Relaxed surfaces of PbSiF6 (P-1)

Miller indices refer to the conventional cell with roughly a = 4.6 Å, b = 4.6 Å, c = 9.1 Å, alpha = 83.0°, beta = 101.2°, gamma = 95.0°. A slab's termination, or an adsorbate's site, needn't be the most stable one. Unless it was free, the lattice is the bulk crystal's, which may come from another functional.

A (10-2) slab (36 F, 6 Pb and 6 Si atoms), relaxed in r2SCAN+rVV10 with the first 16 atoms held:
48
Lattice="4.5967 0 0 -0.2617 11.6465 0 0 0 24.3007" pbc="T T F"
F 2.463 0.81 10.825
F 2.143 5.58 10.822
F 4.277 6.653 11.162
F 4.331 11.402 11.19
F 2.36 10.226 11.768
Pb 1.388 3.041 11.959
F 3.884 4.406 11.951
Si 3.266 0.113 12.15
Si 3.135 5.936 12.15
F 2.387 7.466 12.35
Pb 0.286 8.831 12.342
F 3.911 1.647 12.533
F 1.94 0.471 13.111
F 1.994 5.22 13.139
F 4.128 6.293 13.479
F 3.808 11.063 13.476
F 2.763 8.248 7.243
F 3.151 3.704 7.272
F 0.195 9.559 7.489
F 0.604 2.451 7.623
F 3.184 1.417 8.246
Pb 2.062 5.905 8.439
F -0.006 7.261 8.371
Si 3.908 2.949 8.535
Si 3.722 8.768 8.488
F 2.88 10.255 8.699
Pb 1.12 0.073 8.8
F 0.064 4.456 8.943
F 2.63 3.364 9.56
F 2.655 8.011 9.572
F 0.122 9.205 9.817
F 0.108 2.237 9.911
F 1.566 9.635 14.389
F 1.552 2.668 14.484
F 3.616 3.862 14.729
F 3.641 8.508 14.741
F 1.611 7.417 15.358
Pb 0.816 0.153 15.501
F 3.391 1.617 15.602
Si 2.548 3.105 15.813
Si 2.362 8.924 15.766
F 1.68 4.611 15.93
Pb 4.209 5.968 15.861
F 3.087 10.456 16.055
F 1.07 9.422 16.678
F 1.479 2.313 16.811
F 3.12 8.169 17.029
F 3.508 3.624 17.058

A (-112) slab (48 F, 8 Pb and 8 Si atoms), relaxed in r2SCAN+rVV10 with the first 26 atoms held:
64
Lattice="6.0969 0 0 -0.4715 10.2012 0 0 0 26.9442" pbc="T T F"
F 4.466 5.948 11.288
F 4.381 1.925 11.474
F 0.73 6.032 11.616
F 2.812 3.709 11.74
Si 2.743 2.013 11.918
Si 5.555 7.114 11.918
F 2.674 0.317 12.095
F 4.284 8.196 12.219
F 1.104 2.101 12.361
F 0.547 8.279 12.548
Pb 5.459 3.907 13.003
F 5.288 0.285 13.428
F 5.382 6.42 13.428
F 3.211 2.197 13.516
F 2.645 6.263 13.516
Pb 2.568 8.777 13.942
F 1.383 4.404 14.396
F 1.297 0.382 14.583
F 3.743 4.488 14.725
F 5.825 2.165 14.849
Si 5.756 0.469 15.027
Si 2.472 5.57 15.027
F 5.215 8.974 15.204
F 1.201 6.652 15.328
F 4.118 0.557 15.47
F 3.561 6.735 15.657
F 5.283 3.227 7.182
F 2.81 9.36 7.282
Pb 3.29 1.627 8.092
F 1.375 3.248 8.227
F 1.453 7.506 8.2
F -0.034 5.153 8.5
F 3.78 7.534 8.58
Si 5.858 3.539 8.715
Si 2.542 8.619 8.753
F 5.659 1.802 9
F 1.286 9.798 9.017
F 4.2 3.704 9.204
F 3.64 9.851 9.435
Pb 2.344 5.645 9.813
F 2.288 1.817 10.3
F 0.25 3.677 10.317
F 2.315 8.063 10.348
F -0.36 7.814 10.417
Pb 0.056 0.051 10.855
Pb 2.346 2.431 16.089
F 2.29 4.87 16.528
F 0.113 0.665 16.644
F 5.712 4.62 16.596
F 1.68 9.007 16.628
Pb 5.683 7.038 17.131
F 4.387 2.833 17.509
F 3.828 8.979 17.74
F 2.839 0.68 17.945
F 0.644 2.885 17.927
Si 5.485 4.065 18.192
Si 2.169 9.144 18.229
F 4.247 5.149 18.365
F 1.964 7.53 18.445
F 0.477 5.177 18.744
F 0.555 9.436 18.717
Pb 5.208 0.855 18.852
F 5.217 3.323 19.662
F 2.744 9.456 19.762

A (012) slab (36 F, 6 Pb and 6 Si atoms), relaxed in r2SCAN+rVV10 with the first 16 atoms held:
48
Lattice="4.6429 0 0 -0.9703 12.0941 0 0 0 24.3383" pbc="T T F"
F 1.202 2.688 10.663
F 2.104 9.337 10.654
F 3.248 3.734 11.4
F 0.677 7.73 11.645
F 0.05 10.037 11.604
Pb 0.034 0.333 11.752
F 1.205 4.683 12.068
Si 1.891 3.135 12.169
Si 1.406 9.182 12.169
F 2.577 1.587 12.27
Pb 3.748 5.936 12.586
F 2.762 8.327 12.734
F 2.135 10.633 12.693
F 0.534 2.535 12.938
F 2.58 3.582 13.675
F 0.708 9.027 13.685
F 3.765 0.301 7.303
F 1.754 5.568 7.257
F 3.787 6.742 7.881
F 1.708 1.045 8.249
F 1.313 10.728 8.267
Pb 0.655 3.286 8.438
F 1.72 7.628 8.595
Si 3.012 0.103 8.725
Si 2.469 6.089 8.655
F 3.22 4.513 8.771
Pb -0.221 8.969 9.197
F 3.782 1.557 9.372
F 3.396 11.318 9.367
F 1.175 5.44 9.539
F 3.195 6.556 10.152
F 1.351 12.034 10.277
F 1.461 6.33 14.061
F -0.383 11.807 14.186
F 2.607 0.829 14.8
F 0 4.713 14.966
F 4.059 7.046 14.971
Pb 3.033 9.394 15.141
F 0.563 1.756 15.567
Si 0.77 6.166 15.613
Si 1.313 0.18 15.684
F 1.092 10.735 15.743
Pb 3.128 2.983 15.901
F 2.074 5.225 16.089
F 1.499 7.636 16.071
F 3.668 11.621 16.457
F 0.018 5.968 17.036
F 2.028 0.701 17.081
